Relaxed structures: F-43m BP(100) on C2/c Lu2SiO5(10-1)

8 cells of BP(100) on 1 of Lu2SiO5(10-1), with [011] along [010]; the film is strained by +2.5% and −4.3% in the plane and +0.5% along its normal. The learned potential PET-MAD placed the film on the substrate, for up to three pairs of terminations. DFT then relaxed up to 6 Å on each side of the interface, with the rest of the substrate held and the rest of the film rigid, and the same atoms of each slab alone.

The interface (80 B, 32 Lu, 80 O, 80 P and 16 Si atoms), relaxed in r2SCAN+rVV10:
288
Lattice="6.5639 0 0 0 12.253 0 0 0 56" pbc="T T F"
O 2.829 3.029 7.101
O 0.461 9.154 7.09
O 1.713 0.48 7.249
O 1.578 6.607 7.25
Lu 1.611 4.588 7.827
Lu 1.675 10.714 7.827
Si 2.514 1.693 7.947
Si 0.772 7.82 7.941
O 6.145 4.114 8.049
O 3.705 10.239 8.051
O 3.861 1.162 8.749
O 5.988 7.288 8.741
Lu 5.844 2.132 8.806
Lu 4.001 8.257 8.806
O 1.479 2.293 9.119
O 1.802 8.423 9.117
O 3.683 6.1 9.479
O 6.165 12.227 9.477
Lu 5.706 5.306 9.803
Lu 4.143 11.431 9.805
O 1.338 5.066 9.989
O 1.948 11.191 9.991
O 5.825 3.161 10.625
O 4.019 9.286 10.626
Si 2.68 5.697 10.69
Si 0.605 11.823 10.688
Lu 1.616 2.904 11.197
Lu 1.667 9.032 11.196
O 3.259 4.393 11.449
O 0.022 10.518 11.446
O 0.929 0.799 11.658
O 2.354 6.926 11.657
O 5.606 5.614 12.087
O 4.241 11.74 12.088
O 3.314 1.993 12.367
O 6.532 8.121 12.368
Lu 4.964 3.484 12.576
Lu 4.882 9.611 12.576
Si 3.89 0.679 13.121
O 0.643 3.15 13.068
Si 5.956 6.806 13.121
O 2.638 9.276 13.068
Lu 0.818 1.051 13.827
Lu 2.464 7.177 13.827
O 5.199 1.282 13.908
O 4.647 7.409 13.908
O 2.813 0.205 14.239
O 0.469 6.331 14.239
O 2.813 5.099 14.466
O 0.469 11.226 14.466
O 5.199 4.022 14.797
O 4.647 10.148 14.797
Lu 0.818 4.253 14.878
Lu 2.464 10.38 14.878
O 0.643 2.154 15.637
Si 3.89 4.625 15.584
O 2.638 8.281 15.637
Si 5.956 10.751 15.584
Lu 4.964 1.82 16.128
Lu 4.882 7.946 16.128
O 3.32 3.302 16.336
O 6.526 9.429 16.336
O 4.265 5.84 16.577
O 5.581 11.967 16.577
O 0.983 4.529 17.06
O 2.299 10.656 17.06
O 3.244 0.941 17.301
O 0.038 7.067 17.301
Lu 1.6 2.423 17.509
Lu 1.682 8.55 17.509
O 5.92 2.089 18
O 3.926 8.215 18
Si 0.608 5.745 18.053
Si 2.674 11.871 18.053
O 1.365 0.222 18.84
Lu 4.1 6.117 18.759
O 1.917 6.348 18.84
Lu 5.746 12.243 18.759
O 6.095 5.27 19.171
O 3.751 11.397 19.171
O 3.751 4.038 19.398
O 6.095 10.165 19.398
O 1.365 2.961 19.729
O 1.917 9.087 19.729
Lu 5.746 3.192 19.811
Lu 4.1 9.319 19.811
Si 2.674 3.564 20.516
Si 0.608 9.69 20.516
O 5.92 1.093 20.569
O 3.926 7.22 20.569
Lu 1.6 0.771 21.073
Lu 1.682 6.898 21.073
O 3.27 2.212 21.21
O 0.012 8.338 21.21
O 2.309 4.776 21.527
O 0.973 10.902 21.528
O 5.619 3.441 21.997
O 4.227 9.567 21.997
O 0.026 5.959 22.293
O 3.256 12.085 22.293
Lu 4.984 1.3 22.398
Lu 4.862 7.427 22.398
O 0.711 1.074 23.007
Si 5.891 4.665 23.002
O 2.571 7.201 23.006
Si 3.955 10.791 23.003
O 4.526 5.345 23.617
O 5.32 11.471 23.618
Lu 2.273 5.178 23.718
Lu 1.01 11.304 23.719
O 2.71 3.105 24.025
O 0.573 9.232 24.025
O 0.288 4.258 24.273
O 2.995 10.384 24.273
O 5.219 1.915 24.495
O 4.627 8.041 24.496
Lu 0.864 2.159 24.876
Lu 2.419 8.285 24.877
Si 3.765 2.411 25.023
Si 6.081 8.537 25.022
O 3.019 1.01 25.349
O 0.263 7.136 25.348
O 0.469 0.065 25.728
O 2.813 6.19 25.728
Lu 5.03 5.927 25.781
Lu 4.816 12.054 25.781
O 4.119 3.654 26.043
O 5.728 9.78 26.043
B 1.175 0.077 26.976
B 2.109 6.201 26.976
B 4.746 3.369 27.263
B 5.102 9.495 27.263
P 1.483 1.772 27.788
P 1.8 7.896 27.787
P 4.908 1.637 27.891
P 1.713 4.632 27.931
P 4.939 7.763 27.891
P 1.574 10.761 27.928
P 5.078 4.908 28.19
P 4.772 11.034 28.19
B 3.177 1.712 28.976
B 0.107 7.839 28.976
B 6.52 1.73 29.056
B 3.306 4.798 29.13
B 3.327 7.856 29.056
B 6.544 10.925 29.128
B 0.155 4.804 29.174
B 3.131 10.931 29.173
P 3.197 0.233 30.248
P 3.279 3.225 30.216
P 0.088 6.36 30.248
P 0.006 9.352 30.216
P 6.549 0.22 30.255
P 0.024 3.242 30.259
P 3.3 6.346 30.255
P 3.261 9.369 30.258
B 4.888 0.213 31.342
B 4.928 3.248 31.344
B 4.962 6.34 31.342
B 4.921 9.375 31.343
B 1.606 0.218 31.382
B 1.654 3.237 31.363
B 1.679 6.344 31.382
B 1.631 9.363 31.363
P 1.64 1.732 32.544
P 4.921 1.729 32.521
P 1.648 4.788 32.516
P 4.929 4.794 32.503
P 1.645 7.857 32.544
P 4.928 7.857 32.521
P 1.637 10.914 32.516
P 4.92 10.921 32.503
B 0.002 1.729 33.631
B 3.283 1.729 33.631
B 0.002 4.793 33.631
B 3.283 4.793 33.631
B 0.002 7.856 33.631
B 3.283 7.856 33.631
B 0.002 10.919 33.631
B 3.283 10.919 33.631
P 0.002 0.199 34.799
P 3.284 0.199 34.799
P 0.002 3.262 34.799
P 3.284 3.262 34.799
P 0.002 6.325 34.799
P 3.284 6.325 34.799
P 0.002 9.389 34.799
P 3.284 9.389 34.799
B 1.643 0.198 35.907
B 4.924 0.198 35.907
B 1.643 3.261 35.907
B 4.924 3.261 35.907
B 1.643 6.324 35.907
B 4.924 6.324 35.907
B 1.643 9.388 35.907
B 4.924 9.388 35.907
P 1.643 1.73 37.074
P 4.925 1.73 37.074
P 1.643 4.794 37.074
P 4.925 4.794 37.074
P 1.643 7.857 37.074
P 4.925 7.857 37.074
P 1.643 10.92 37.074
P 4.925 10.92 37.074
B 0.002 1.729 38.183
B 3.283 1.729 38.183
B 0.002 4.793 38.183
B 3.283 4.793 38.183
B 0.002 7.856 38.183
B 3.283 7.856 38.183
B 0.002 10.919 38.183
B 3.283 10.919 38.183
P 0.002 0.199 39.35
P 3.284 0.199 39.35
P 0.002 3.262 39.35
P 3.284 3.262 39.35
P 0.002 6.325 39.35
P 3.284 6.325 39.35
P 0.002 9.389 39.35
P 3.284 9.389 39.35
B 1.643 0.198 40.458
B 4.924 0.198 40.458
B 1.643 3.261 40.458
B 4.924 3.261 40.458
B 1.643 6.324 40.458
B 4.924 6.324 40.458
B 1.643 9.388 40.458
B 4.924 9.388 40.458
P 1.643 1.73 41.626
P 4.925 1.73 41.626
P 1.643 4.794 41.626
P 4.925 4.794 41.626
P 1.643 7.857 41.626
P 4.925 7.857 41.626
P 1.643 10.92 41.626
P 4.925 10.92 41.626
B 0.002 1.729 42.734
B 3.283 1.729 42.734
B 0.002 4.793 42.734
B 3.283 4.793 42.734
B 0.002 7.856 42.734
B 3.283 7.856 42.734
B 0.002 10.919 42.734
B 3.283 10.919 42.734
P 0.002 0.199 43.902
P 3.284 0.199 43.902
P 0.002 3.262 43.902
P 3.284 3.262 43.902
P 0.002 6.325 43.902
P 3.284 6.325 43.902
P 0.002 9.389 43.902
P 3.284 9.389 43.902
B 1.643 0.2 45.003
B 4.925 0.201 45.011
B 1.643 3.264 45.011
B 4.925 3.264 45.003
B 1.643 6.327 45.003
B 4.925 6.327 45.011
B 1.643 9.391 45.011
B 4.925 9.39 45.003
P 1.643 1.723 46.17
P 4.924 1.742 46.171
P 1.642 4.805 46.171
P 4.925 4.787 46.17
P 1.643 7.85 46.17
P 4.924 7.868 46.171
P 1.642 10.931 46.171
P 4.925 10.913 46.17
B 0.001 1.728 47.295
B 3.283 1.735 47.296
B 0.001 4.798 47.296
B 3.283 4.791 47.295
B 0.001 7.855 47.295
B 3.283 7.862 47.296
B 0.001 10.925 47.296
B 3.283 10.918 47.295
P 0.124 0.2 48.541
P 3.17 0.199 48.529
P 3.406 3.263 48.541
P 6.451 3.262 48.529
P 0.124 6.326 48.541
P 3.17 6.326 48.529
P 3.406 9.389 48.541
P 6.451 9.389 48.529
B 4.928 0.202 48.786
B 1.646 3.265 48.786
B 4.928 6.328 48.786
B 1.646 9.391 48.786

The strained slab of F-43m BP(100) alone (80 B and 80 P atoms), relaxed in r2SCAN+rVV10:
160
Lattice="6.5639 0 0 0 12.253 0 0 0 34.56" pbc="T T F"
B 1.642 0.168 6.76
B 4.924 3.231 6.759
B 1.642 6.294 6.76
B 4.924 9.358 6.759
P 4.924 1.507 6.968
P 1.641 1.893 6.968
P 1.642 4.57 6.967
P 4.923 4.955 6.969
P 4.924 7.633 6.967
P 1.641 8.019 6.968
P 1.642 10.696 6.967
P 4.924 11.082 6.969
B 0 1.702 8.171
B 3.282 1.701 8.17
B 0.001 4.765 8.171
B 3.282 4.766 8.171
B 0 7.829 8.171
B 3.283 7.828 8.17
B 0.001 10.892 8.171
B 3.282 10.892 8.171
P 0.009 0.171 9.327
P 3.275 0.17 9.327
P 3.29 3.233 9.326
P 6.556 3.234 9.328
P 0.009 6.297 9.327
P 3.274 6.297 9.327
P 3.29 9.36 9.326
P 6.556 9.36 9.327
B 1.642 0.17 10.442
B 4.923 0.17 10.434
B 1.642 3.234 10.434
B 4.923 3.233 10.443
B 1.642 6.297 10.443
B 4.923 6.297 10.434
B 1.642 9.36 10.434
B 4.923 9.36 10.442
P 1.641 1.703 11.601
P 4.923 1.701 11.602
P 1.641 4.764 11.602
P 4.923 4.766 11.602
P 1.641 7.83 11.601
P 4.923 7.827 11.601
P 1.641 10.89 11.601
P 4.923 10.893 11.601
B 0 1.702 12.711
B 3.282 1.702 12.711
B 0 4.766 12.711
B 3.282 4.766 12.711
B 0 7.829 12.711
B 3.282 7.829 12.711
B 0 10.892 12.711
B 3.282 10.892 12.711
P 0.001 0.172 13.879
P 3.282 0.172 13.879
P 0.001 3.235 13.879
P 3.282 3.235 13.879
P 0.001 6.298 13.879
P 3.282 6.298 13.879
P 0.001 9.361 13.879
P 3.282 9.361 13.879
B 1.641 0.171 14.987
B 4.923 0.171 14.987
B 1.641 3.234 14.987
B 4.923 3.234 14.987
B 1.641 6.297 14.987
B 4.923 6.297 14.987
B 1.641 9.361 14.987
B 4.923 9.361 14.987
P 1.641 1.703 16.155
P 4.923 1.703 16.155
P 1.641 4.766 16.155
P 4.923 4.766 16.155
P 1.641 7.83 16.155
P 4.923 7.83 16.155
P 1.641 10.893 16.155
P 4.923 10.893 16.155
B 0 1.702 17.263
B 3.282 1.702 17.263
B 0 4.766 17.263
B 3.282 4.766 17.263
B 0 7.829 17.263
B 3.282 7.829 17.263
B 0 10.892 17.263
B 3.282 10.892 17.263
P 0.001 0.172 18.43
P 3.282 0.172 18.43
P 0.001 3.235 18.43
P 3.282 3.235 18.43
P 0.001 6.298 18.43
P 3.282 6.298 18.43
P 0.001 9.361 18.43
P 3.282 9.361 18.43
B 1.641 0.171 19.539
B 4.923 0.171 19.539
B 1.641 3.234 19.539
B 4.923 3.234 19.539
B 1.641 6.297 19.539
B 4.923 6.297 19.539
B 1.641 9.361 19.539
B 4.923 9.361 19.539
P 1.641 1.703 20.706
P 4.923 1.703 20.706
P 1.641 4.766 20.706
P 4.923 4.766 20.706
P 1.641 7.83 20.706
P 4.923 7.83 20.706
P 1.641 10.893 20.706
P 4.923 10.893 20.706
B 0 1.702 21.814
B 3.282 1.702 21.814
B 0 4.766 21.814
B 3.282 4.766 21.814
B 0 7.829 21.814
B 3.282 7.829 21.814
B 0 10.892 21.814
B 3.282 10.892 21.814
P 0.001 0.172 22.982
P 3.282 0.172 22.982
P 0.001 3.235 22.982
P 3.282 3.235 22.982
P 0.001 6.298 22.982
P 3.282 6.298 22.982
P 0.001 9.361 22.982
P 3.282 9.361 22.982
B 1.642 0.173 24.083
B 4.923 0.174 24.092
B 1.641 3.237 24.092
B 4.924 3.236 24.083
B 1.642 6.3 24.083
B 4.923 6.3 24.092
B 1.641 9.364 24.092
B 4.924 9.363 24.083
P 1.642 1.696 25.251
P 4.923 1.715 25.251
P 1.641 4.778 25.251
P 4.924 4.759 25.251
P 1.642 7.823 25.251
P 4.923 7.841 25.251
P 1.641 10.904 25.251
P 4.924 10.886 25.251
B -0.001 1.701 26.376
B 3.282 1.708 26.377
B 0 4.771 26.377
B 3.282 4.764 26.376
B -0.001 7.827 26.376
B 3.282 7.835 26.377
B 0 10.898 26.377
B 3.282 10.891 26.376
P 0.123 0.172 27.621
P 3.168 0.172 27.609
P 3.404 3.236 27.621
P 6.45 3.235 27.609
P 0.123 6.299 27.621
P 3.168 6.299 27.609
P 3.404 9.362 27.621
P 6.45 9.362 27.609
B 4.927 0.174 27.867
B 1.645 3.238 27.867
B 4.927 6.301 27.867
B 1.645 9.364 27.867
